Relaxed structures: P63/mmc ZrNi3(10-10) on Fm-3m CaO(100)

4 cells of ZrNi3(10-10) on 8 of CaO(100), with [1-21-3] along [011]; the film is strained by +3.9% and −1.2% in the plane and −1.0% along its normal. The learned potential PET-MAD placed the film on the substrate, for up to three pairs of terminations. DFT then relaxed up to 6 Å on each side of the interface, with the rest of the substrate held and the rest of the film rigid, and the same atoms of each slab alone.

The interface (64 Ca, 72 Ni, 64 O and 24 Zr atoms), relaxed in r2SCAN+rVV10:
224
Lattice="-6.7783 0 0 -3.3892 -13.5567 0 0 0 44.8" pbc="T T F"
Ca -8.472 -11.865 6.856
Ca -5.083 -11.865 6.856
O -6.779 -10.171 6.886
O -3.39 -10.171 6.886
Ca -8.472 -8.476 6.856
Ca -5.083 -8.476 6.856
O -6.779 -6.781 6.886
O -3.39 -6.781 6.886
Ca -5.083 -5.087 6.856
Ca -1.694 -5.087 6.856
O -6.779 -3.392 6.886
O -3.39 -3.392 6.886
Ca -5.083 -1.698 6.856
Ca -1.694 -1.698 6.856
O -3.39 -0.003 6.886
O -0.001 -0.003 6.886
O -8.474 -11.862 9.231
O -5.085 -11.862 9.231
Ca -6.778 -10.169 9.221
Ca -3.389 -10.169 9.221
O -8.474 -8.473 9.231
O -5.085 -8.473 9.231
Ca -6.778 -6.779 9.221
Ca -3.389 -6.779 9.221
O -5.085 -5.084 9.231
O -1.695 -5.084 9.231
Ca -6.778 -3.39 9.221
Ca -3.389 -3.39 9.221
O -5.085 -1.695 9.231
O -1.695 -1.695 9.231
Ca -6.778 -0.001 9.221
Ca -3.389 -0.001 9.221
Ca -8.473 -11.862 11.613
Ca -5.084 -11.862 11.613
O -6.778 -10.167 11.613
O -3.389 -10.167 11.613
Ca -8.473 -8.473 11.613
Ca -5.084 -8.473 11.613
O -6.778 -6.778 11.613
O -3.389 -6.778 11.613
Ca -5.084 -5.084 11.613
Ca -1.695 -5.084 11.613
O -6.778 -3.389 11.613
O -3.389 -3.389 11.613
Ca -5.084 -1.695 11.613
Ca -1.695 -1.695 11.613
O -3.389 0 11.613
O 0 0 11.613
O -8.473 -11.862 14.01
O -5.084 -11.862 14.01
Ca -6.778 -10.167 14.01
Ca -3.389 -10.167 14.01
O -8.473 -8.473 14.01
O -5.084 -8.473 14.01
Ca -6.778 -6.778 14.01
Ca -3.389 -6.778 14.01
O -5.084 -5.084 14.01
O -1.695 -5.084 14.01
Ca -6.778 -3.389 14.01
Ca -3.389 -3.389 14.01
O -5.084 -1.695 14.01
O -1.695 -1.695 14.01
Ca -3.389 0 14.01
Ca 0 0 14.01
Ca -8.473 -11.862 16.406
Ca -5.084 -11.862 16.406
O -6.778 -10.167 16.406
O -3.389 -10.167 16.406
Ca -8.473 -8.473 16.406
Ca -5.084 -8.473 16.406
O -6.778 -6.778 16.406
O -3.389 -6.778 16.406
Ca -5.084 -5.084 16.406
Ca -1.695 -5.084 16.406
O -6.778 -3.389 16.406
O -3.389 -3.389 16.406
Ca -5.084 -1.695 16.406
Ca -1.695 -1.695 16.406
O -3.389 0 16.406
O 0 0 16.406
O -8.473 -11.862 18.803
O -5.084 -11.862 18.803
Ca -6.778 -10.167 18.803
Ca -3.389 -10.167 18.803
O -8.473 -8.473 18.803
O -5.084 -8.473 18.803
Ca -6.778 -6.778 18.803
Ca -3.389 -6.778 18.803
O -5.084 -5.084 18.803
O -1.695 -5.084 18.803
Ca -6.778 -3.389 18.803
Ca -3.389 -3.389 18.803
O -5.084 -1.695 18.803
O -1.695 -1.695 18.803
Ca -3.389 0 18.803
Ca 0 0 18.803
Ca -8.45 -11.866 21.174
Ca -5.056 -11.866 21.174
O -6.735 -10.178 21.193
O -3.359 -10.159 21.208
Ca -8.431 -8.478 21.19
Ca -5.058 -8.49 21.172
O -6.835 -6.757 21.217
O -3.331 -6.798 21.217
Ca -5.108 -5.065 21.172
Ca -1.735 -5.077 21.19
O -6.807 -3.396 21.208
O -3.431 -3.377 21.193
Ca -5.11 -1.689 21.174
Ca -1.716 -1.69 21.174
O -3.388 0.001 21.196
O 0.001 0.001 21.197
O -8.42 -11.866 23.366
O -5.044 -8.509 23.382
O -5.121 -5.044 23.381
O -1.745 -1.687 23.366
Ca -6.67 -10.241 23.597
Ca -3.517 -6.863 23.615
Ca -6.646 -6.691 23.613
Ca -3.495 -3.313 23.596
Ca -6.777 0.001 23.585
Ca -6.777 -13.555 23.717
Ca -3.228 -10.134 23.706
Ca -6.936 -3.42 23.707
O -4.959 -11.855 23.924
O -8.176 -8.461 23.943
O -1.988 -5.091 23.943
O -5.205 -1.697 23.924
Zr -4.809 -11.861 26.08
Zr -7.584 -8.425 26.07
Zr -2.576 -5.124 26.071
Zr -5.352 -1.688 26.081
Ni -5.079 -6.772 26.292
Ni -6.775 -13.552 26.491
Ni -2.702 -10.214 26.461
Ni -7.458 -3.334 26.461
Ni -9.06 -12.642 26.833
Ni -7.186 -11.056 26.846
Ni -4.971 -9.265 26.801
Ni -5.188 -4.282 26.801
Ni -2.973 -2.491 26.846
Ni -1.099 -0.905 26.834
Ni -3.048 -7.782 26.906
Ni -7.111 -5.766 26.906
Ni -6.099 -7.571 28.293
Ni -4.058 -5.976 28.294
Ni -5.773 -12.718 28.414
Ni -3.619 -11.008 28.409
Ni -8.384 -9.356 28.376
Ni -1.775 -4.192 28.376
Ni -6.539 -2.54 28.409
Ni -4.384 -0.83 28.414
Zr -10.162 -13.552 29.033
Ni -8.073 -11.865 29.006
Zr -5.982 -10.154 29.029
Ni -3.864 -8.498 29.04
Zr -8.468 -6.774 29.038
Ni -6.294 -5.049 29.04
Zr -4.175 -3.393 29.029
Ni -2.085 -1.683 29.006
Zr -6.773 -13.552 30.648
Zr -2.547 -10.174 30.648
Zr -5.079 -6.774 30.619
Zr -7.611 -3.374 30.648
Ni -4.665 -11.854 30.7
Ni -7.205 -8.463 30.697
Ni -2.953 -5.085 30.697
Ni -5.493 -1.693 30.7
Ni -9.199 -12.779 31.395
Ni -6.89 -10.937 31.395
Ni -4.962 -9.389 31.395
Ni -2.654 -7.548 31.395
Ni -7.504 -6 31.395
Ni -5.196 -4.158 31.395
Ni -3.268 -2.611 31.395
Ni -0.959 -0.769 31.395
Ni -5.619 -12.631 32.805
Ni -3.692 -11.084 32.805
Ni -8.161 -9.242 32.805
Ni -6.233 -7.695 32.805
Ni -3.924 -5.853 32.805
Ni -1.997 -4.306 32.805
Ni -6.466 -2.464 32.805
Ni -4.539 -0.917 32.805
Ni -10.163 -13.552 33.508
Ni -5.926 -10.162 33.508
Ni -8.468 -6.773 33.508
Ni -4.232 -3.384 33.508
Zr -8.044 -11.857 33.551
Zr -3.807 -8.468 33.551
Zr -6.349 -5.079 33.551
Zr -2.113 -1.69 33.551
Ni -6.773 -13.551 35.157
Zr -4.654 -11.855 35.158
Ni -9.315 -10.162 35.157
Zr -7.196 -8.466 35.158
Ni -5.078 -6.772 35.157
Zr -2.96 -5.077 35.158
Ni -7.62 -3.383 35.157
Zr -5.502 -1.688 35.158
Ni -9.029 -12.653 35.858
Ni -7.057 -11.057 35.857
Ni -4.792 -9.264 35.858
Ni -2.821 -7.668 35.857
Ni -7.334 -5.875 35.858
Ni -5.363 -4.279 35.857
Ni -3.098 -2.486 35.858
Ni -1.126 -0.89 35.857
Ni -5.825 -12.793 37.319
Ni -3.482 -10.918 37.319
Ni -8.367 -9.404 37.319
Ni -6.024 -7.528 37.319
Ni -4.131 -6.015 37.319
Ni -1.788 -4.139 37.319
Ni -6.673 -2.625 37.319
Ni -4.329 -0.75 37.319
Ni -8.043 -11.854 37.869
Ni -3.806 -8.465 37.869
Ni -6.348 -5.076 37.869
Ni -2.112 -1.687 37.869
Zr -10.161 -13.55 37.983
Zr -5.924 -10.161 37.983
Zr -8.466 -6.771 37.983
Zr -4.229 -3.382 37.983

The strained slab of P63/mmc ZrNi3(10-10) alone (72 Ni and 24 Zr atoms), relaxed in r2SCAN+rVV10:
96
Lattice="-6.7783 0 0 -3.3892 -13.5567 0 0 0 25.6" pbc="T T F"
Zr -4.649 -11.855 6.9
Zr -7.191 -8.465 6.9
Zr -2.954 -5.076 6.9
Zr -5.496 -1.687 6.9
Ni -6.767 -13.549 7.049
Ni -9.309 -10.16 7.049
Ni -5.072 -6.771 7.049
Ni -7.614 -3.382 7.049
Ni -8.992 -12.616 7.584
Ni -7.083 -11.093 7.585
Ni -4.756 -9.227 7.584
Ni -2.847 -7.704 7.585
Ni -7.298 -5.838 7.584
Ni -5.388 -4.315 7.585
Ni -3.061 -2.449 7.584
Ni -1.152 -0.926 7.585
Ni -5.776 -12.748 9.044
Ni -3.521 -10.962 9.044
Ni -8.318 -9.359 9.044
Ni -6.063 -7.573 9.044
Ni -4.081 -5.969 9.044
Ni -1.827 -4.184 9.044
Ni -6.623 -2.58 9.044
Ni -4.369 -0.795 9.044
Zr -10.156 -13.55 9.742
Ni -8.038 -11.855 9.741
Zr -5.92 -10.16 9.742
Ni -3.801 -8.466 9.741
Zr -8.461 -6.771 9.742
Ni -6.343 -5.077 9.741
Zr -4.225 -3.382 9.742
Ni -2.107 -1.688 9.741
Zr -6.767 -13.551 11.348
Zr -9.309 -10.162 11.348
Zr -5.073 -6.772 11.348
Zr -7.615 -3.383 11.348
Ni -4.649 -11.856 11.397
Ni -7.191 -8.467 11.397
Ni -2.954 -5.078 11.397
Ni -5.496 -1.689 11.397
Ni -9.193 -12.777 12.096
Ni -6.884 -10.935 12.096
Ni -4.956 -9.388 12.096
Ni -2.648 -7.546 12.096
Ni -7.498 -5.999 12.096
Ni -5.189 -4.157 12.096
Ni -3.261 -2.61 12.096
Ni -0.953 -0.768 12.096
Ni -5.613 -12.63 13.507
Ni -3.685 -11.083 13.506
Ni -8.155 -9.241 13.507
Ni -6.227 -7.694 13.506
Ni -3.918 -5.852 13.507
Ni -1.991 -4.305 13.506
Ni -6.46 -2.462 13.507
Ni -4.533 -0.916 13.506
Ni -10.157 -13.55 14.209
Ni -5.92 -10.161 14.209
Ni -8.462 -6.772 14.209
Ni -4.226 -3.383 14.209
Zr -8.038 -11.856 14.252
Zr -3.801 -8.467 14.252
Zr -6.343 -5.078 14.252
Zr -2.107 -1.689 14.252
Ni -6.766 -13.549 15.858
Zr -4.648 -11.854 15.859
Ni -9.308 -10.16 15.858
Zr -7.19 -8.465 15.859
Ni -5.072 -6.771 15.858
Zr -2.954 -5.075 15.859
Ni -7.614 -3.382 15.858
Zr -5.495 -1.686 15.859
Ni -9.023 -12.652 16.559
Ni -7.051 -11.056 16.558
Ni -4.786 -9.263 16.559
Ni -2.815 -7.667 16.558
Ni -7.328 -5.874 16.559
Ni -5.356 -4.278 16.558
Ni -3.092 -2.485 16.559
Ni -1.12 -0.888 16.558
Ni -5.819 -12.792 18.02
Ni -3.476 -10.916 18.02
Ni -8.361 -9.402 18.02
Ni -6.018 -7.527 18.02
Ni -4.125 -6.013 18.02
Ni -1.781 -4.138 18.02
Ni -6.666 -2.624 18.02
Ni -4.323 -0.749 18.02
Ni -8.037 -11.853 18.57
Ni -3.8 -8.464 18.57
Ni -6.342 -5.074 18.57
Ni -2.106 -1.685 18.57
Zr -10.154 -13.549 18.685
Zr -5.918 -10.159 18.685
Zr -8.46 -6.77 18.685
Zr -4.223 -3.381 18.685

The interface (64 Ca, 72 Ni, 64 O and 24 Zr atoms), relaxed in r2SCAN+rVV10:
224
Lattice="-6.7783 0 0 -3.3892 -13.5567 0 0 0 44.8" pbc="T T F"
Ca -8.472 -11.865 6.983
Ca -5.083 -11.865 6.983
O -6.779 -10.171 7.014
O -3.39 -10.171 7.014
Ca -8.472 -8.476 6.983
Ca -5.083 -8.476 6.983
O -6.779 -6.781 7.014
O -3.39 -6.781 7.014
Ca -5.083 -5.087 6.983
Ca -1.694 -5.087 6.983
O -6.779 -3.392 7.014
O -3.39 -3.392 7.014
Ca -5.083 -1.698 6.983
Ca -1.694 -1.698 6.983
O -3.39 -0.003 7.014
O -0.001 -0.003 7.014
Ca -6.778 -10.169 9.349
Ca -3.389 -10.169 9.349
Ca -6.778 -6.779 9.349
Ca -3.389 -6.779 9.349
Ca -6.778 -3.39 9.349
Ca -3.389 -3.39 9.349
Ca -6.778 -0.001 9.349
Ca -3.389 -0.001 9.349
O -8.474 -11.862 9.359
O -5.085 -11.862 9.359
O -8.474 -8.473 9.359
O -5.085 -8.473 9.359
O -5.085 -5.084 9.359
O -1.695 -5.084 9.359
O -5.085 -1.695 9.359
O -1.695 -1.695 9.359
Ca -8.473 -11.862 11.741
Ca -5.084 -11.862 11.741
O -6.778 -10.167 11.741
O -3.389 -10.167 11.741
Ca -8.473 -8.473 11.741
Ca -5.084 -8.473 11.741
O -6.778 -6.778 11.741
O -3.389 -6.778 11.741
Ca -5.084 -5.084 11.741
Ca -1.695 -5.084 11.741
O -6.778 -3.389 11.741
O -3.389 -3.389 11.741
Ca -5.084 -1.695 11.741
Ca -1.695 -1.695 11.741
O -3.389 0 11.741
O 0 0 11.741
O -8.473 -11.862 14.137
O -5.084 -11.862 14.137
Ca -6.778 -10.167 14.137
Ca -3.389 -10.167 14.137
O -8.473 -8.473 14.137
O -5.084 -8.473 14.137
Ca -6.778 -6.778 14.137
Ca -3.389 -6.778 14.137
O -5.084 -5.084 14.137
O -1.695 -5.084 14.137
Ca -6.778 -3.389 14.137
Ca -3.389 -3.389 14.137
O -5.084 -1.695 14.137
O -1.695 -1.695 14.137
Ca -3.389 0 14.137
Ca 0 0 14.137
Ca -8.473 -11.862 16.534
Ca -5.084 -11.862 16.534
O -6.778 -10.167 16.534
O -3.389 -10.167 16.534
Ca -8.473 -8.473 16.534
Ca -5.084 -8.473 16.534
O -6.778 -6.778 16.534
O -3.389 -6.778 16.534
Ca -5.084 -5.084 16.534
Ca -1.695 -5.084 16.534
O -6.778 -3.389 16.534
O -3.389 -3.389 16.534
Ca -5.084 -1.695 16.534
Ca -1.695 -1.695 16.534
O -3.389 0 16.534
O 0 0 16.534
O -8.473 -11.862 18.93
O -5.084 -11.862 18.93
Ca -6.778 -10.167 18.93
Ca -3.389 -10.167 18.93
O -8.473 -8.473 18.93
O -5.084 -8.473 18.93
Ca -6.778 -6.778 18.93
Ca -3.389 -6.778 18.93
O -5.084 -5.084 18.93
O -1.695 -5.084 18.93
Ca -6.778 -3.389 18.93
Ca -3.389 -3.389 18.93
O -5.084 -1.695 18.93
O -1.695 -1.695 18.93
Ca -3.389 0 18.93
Ca 0 0 18.93
Ca -8.456 -11.85 21.29
Ca -5.056 -11.873 21.331
O -6.75 -10.162 21.318
O -3.412 -10.17 21.316
Ca -8.482 -8.48 21.292
Ca -5.105 -8.459 21.33
O -6.769 -6.759 21.323
O -3.438 -6.755 21.307
Ca -5.093 -5.082 21.29
Ca -1.712 -5.072 21.285
O -6.772 -3.388 21.307
O -3.383 -3.387 21.326
Ca -5.053 -1.706 21.289
Ca -1.673 -1.694 21.291
O -6.777 -0.017 21.323
O -3.332 -0.021 21.313
O -8.382 -11.838 23.548
O -1.723 -5.035 23.516
O -5.036 -1.749 23.525
O -8.553 -8.486 23.553
Ca -6.765 -3.394 23.649
Ca -6.766 -13.554 23.668
Ca -9.945 -13.538 23.746
O -5.036 -11.956 23.739
Ca -6.784 -10.169 23.708
Ca -3.385 -10.156 23.706
O -5.11 -8.373 23.737
Ca -3.382 -6.772 23.654
Ca -6.979 -6.794 23.763
Ca -3.369 -3.384 23.869
O -5.164 -5.087 24.065
O -1.568 -1.684 24.063
Ni -4.841 -12.382 25.737
Ni -5.234 -7.937 25.739
Ni -9.492 -11.068 26.197
Ni -7.313 -9.261 26.222
Ni -2.816 -5.81 26.226
Zr -5.284 -5.162 26.2
Ni -5.681 -2.475 26.238
Zr -1.399 -1.604 26.2
Ni -3.849 -0.94 26.24
Ni -7.766 -4.271 26.26
Ni -9.425 -13.555 26.722
Ni -7.41 -6.765 26.729
Zr -7.167 -11.893 26.813
Ni -5.012 -10.159 26.76
Zr -2.869 -8.425 26.789
Ni -3.337 -3.382 26.774
Ni -5.854 -13.552 28.308
Zr -3.776 -11.869 28.297
Zr -6.257 -8.446 28.306
Ni -4.183 -6.769 28.299
Ni -6.711 -3.38 28.265
Ni -8.41 -10.159 28.399
Zr -2.056 -5.067 28.419
Zr -4.601 -1.698 28.42
Ni -6.381 -5.83 29.014
Ni -4.517 -4.329 29.026
Ni -2.132 -2.435 29.023
Ni -0.269 -0.931 29.013
Ni -8.094 -12.624 29.089
Ni -6.179 -11.079 29.078
Ni -3.855 -9.237 29.073
Ni -1.944 -7.696 29.083
Ni -4.9 -12.777 30.465
Ni -9.376 -10.939 30.486
Ni -7.44 -9.38 30.486
Ni -5.133 -7.54 30.465
Ni -3.236 -6.012 30.478
Ni -7.653 -4.136 30.468
Ni -5.772 -2.625 30.471
Ni -3.411 -0.752 30.48
Zr -9.254 -13.548 31.237
Ni -7.136 -11.855 31.17
Zr -5.018 -10.159 31.237
Ni -2.9 -8.465 31.17
Zr -7.56 -6.77 31.237
Ni -5.442 -5.076 31.17
Zr -3.323 -3.381 31.237
Ni -1.205 -1.687 31.17
Zr -5.865 -13.548 32.783
Ni -3.747 -11.854 32.849
Zr -8.407 -10.159 32.783
Ni -6.289 -8.465 32.849
Zr -4.17 -6.769 32.783
Ni -2.052 -5.075 32.849
Zr -6.712 -3.38 32.783
Ni -4.594 -1.686 32.849
Ni -8.294 -12.774 33.547
Ni -5.978 -10.932 33.547
Ni -4.057 -9.385 33.547
Ni -8.52 -7.543 33.547
Ni -6.599 -5.996 33.547
Ni -4.283 -4.154 33.547
Ni -2.362 -2.607 33.547
Ni -6.825 -0.765 33.547
Ni -4.697 -12.62 34.957
Ni -2.796 -11.088 34.955
Ni -7.238 -9.231 34.957
Ni -5.338 -7.698 34.955
Ni -3.002 -5.842 34.957
Ni -1.102 -4.309 34.955
Ni -5.544 -2.453 34.957
Ni -3.644 -0.92 34.955
Ni -9.254 -13.547 35.667
Zr -7.136 -11.853 35.739
Ni -5.018 -10.158 35.667
Zr -2.899 -8.464 35.739
Ni -7.559 -6.769 35.667
Zr -5.441 -5.074 35.739
Ni -3.323 -3.38 35.667
Zr -1.205 -1.685 35.739
Ni -5.862 -13.546 37.338
Zr -3.743 -11.851 37.276
Ni -8.404 -10.157 37.338
Zr -6.285 -8.462 37.276
Ni -4.168 -6.767 37.338
Zr -2.049 -5.073 37.276
Ni -6.71 -3.378 37.338
Zr -4.591 -1.684 37.276
Ni -8.098 -12.628 37.921
Ni -6.167 -11.077 37.922
Ni -3.862 -9.239 37.921
Ni -1.931 -7.688 37.922
Ni -6.404 -5.85 37.921
Ni -4.472 -4.299 37.922
Ni -2.167 -2.461 37.921
Ni -0.236 -0.909 37.922

The strained slab of P63/mmc ZrNi3(10-10) alone (72 Ni and 24 Zr atoms), relaxed in r2SCAN+rVV10:
96
Lattice="-6.7783 0 0 -3.3892 -13.5567 0 0 0 25.6" pbc="T T F"
Ni -4.7 -12.624 6.849
Ni -9.543 -11.076 6.849
Ni -7.243 -9.236 6.849
Ni -5.307 -7.688 6.849
Ni -3.005 -5.846 6.849
Ni -7.848 -4.297 6.85
Ni -5.549 -2.458 6.849
Ni -3.613 -0.909 6.849
Ni -9.24 -13.545 7.396
Ni -5.004 -10.156 7.396
Ni -7.545 -6.767 7.396
Ni -3.309 -3.377 7.395
Zr -7.122 -11.851 7.553
Zr -2.886 -8.461 7.553
Zr -5.427 -5.072 7.553
Zr -1.191 -1.682 7.553
Zr -3.733 -11.851 9.05
Zr -6.275 -8.461 9.05
Zr -2.039 -5.072 9.05
Zr -4.58 -1.683 9.05
Ni -5.852 -13.545 9.132
Ni -8.393 -10.156 9.132
Ni -4.157 -6.767 9.132
Ni -6.699 -3.378 9.132
Ni -8.082 -12.622 9.857
Ni -6.163 -11.079 9.857
Ni -3.845 -9.233 9.856
Ni -1.927 -7.69 9.857
Ni -6.387 -5.844 9.857
Ni -4.469 -4.301 9.857
Ni -2.151 -2.455 9.857
Ni -0.232 -0.912 9.857
Ni -4.889 -12.769 11.255
Ni -9.356 -10.932 11.255
Ni -7.431 -9.38 11.255
Ni -5.12 -7.543 11.255
Ni -3.194 -5.991 11.255
Ni -7.662 -4.154 11.255
Ni -5.736 -2.602 11.255
Ni -3.425 -0.764 11.255
Zr -9.241 -13.545 12.027
Ni -7.123 -11.851 11.959
Zr -5.004 -10.156 12.027
Ni -2.886 -8.462 11.959
Zr -7.546 -6.766 12.027
Ni -5.428 -5.073 11.959
Zr -3.31 -3.377 12.027
Ni -1.192 -1.684 11.959
Zr -5.851 -13.544 13.573
Ni -3.733 -11.851 13.639
Zr -8.393 -10.155 13.573
Ni -6.275 -8.461 13.639
Zr -4.157 -6.766 13.573
Ni -2.039 -5.072 13.639
Zr -6.699 -3.377 13.573
Ni -4.581 -1.683 13.639
Ni -8.28 -12.771 14.337
Ni -5.964 -10.929 14.337
Ni -4.044 -9.382 14.337
Ni -8.506 -7.54 14.337
Ni -6.585 -5.992 14.337
Ni -4.27 -4.151 14.337
Ni -2.349 -2.603 14.337
Ni -6.811 -0.761 14.337
Ni -4.683 -12.617 15.747
Ni -2.783 -11.084 15.745
Ni -7.225 -9.228 15.747
Ni -5.325 -7.695 15.745
Ni -2.989 -5.838 15.747
Ni -1.088 -4.306 15.745
Ni -5.53 -2.449 15.747
Ni -3.63 -0.917 15.745
Ni -9.241 -13.544 16.457
Zr -7.122 -11.85 16.528
Ni -5.004 -10.155 16.457
Zr -2.886 -8.46 16.528
Ni -7.546 -6.766 16.457
Zr -5.428 -5.071 16.528
Ni -3.309 -3.376 16.457
Zr -1.191 -1.682 16.528
Ni -5.849 -13.542 18.128
Zr -3.73 -11.848 18.066
Ni -8.391 -10.153 18.128
Zr -6.272 -8.459 18.066
Ni -4.154 -6.764 18.128
Zr -2.035 -5.07 18.066
Ni -6.696 -3.375 18.128
Zr -4.577 -1.681 18.066
Ni -8.085 -12.625 18.711
Ni -6.154 -11.074 18.712
Ni -3.848 -9.236 18.711
Ni -8.695 -7.685 18.712
Ni -6.39 -5.847 18.711
Ni -4.459 -4.295 18.712
Ni -2.154 -2.458 18.711
Ni -7.001 -0.906 18.712
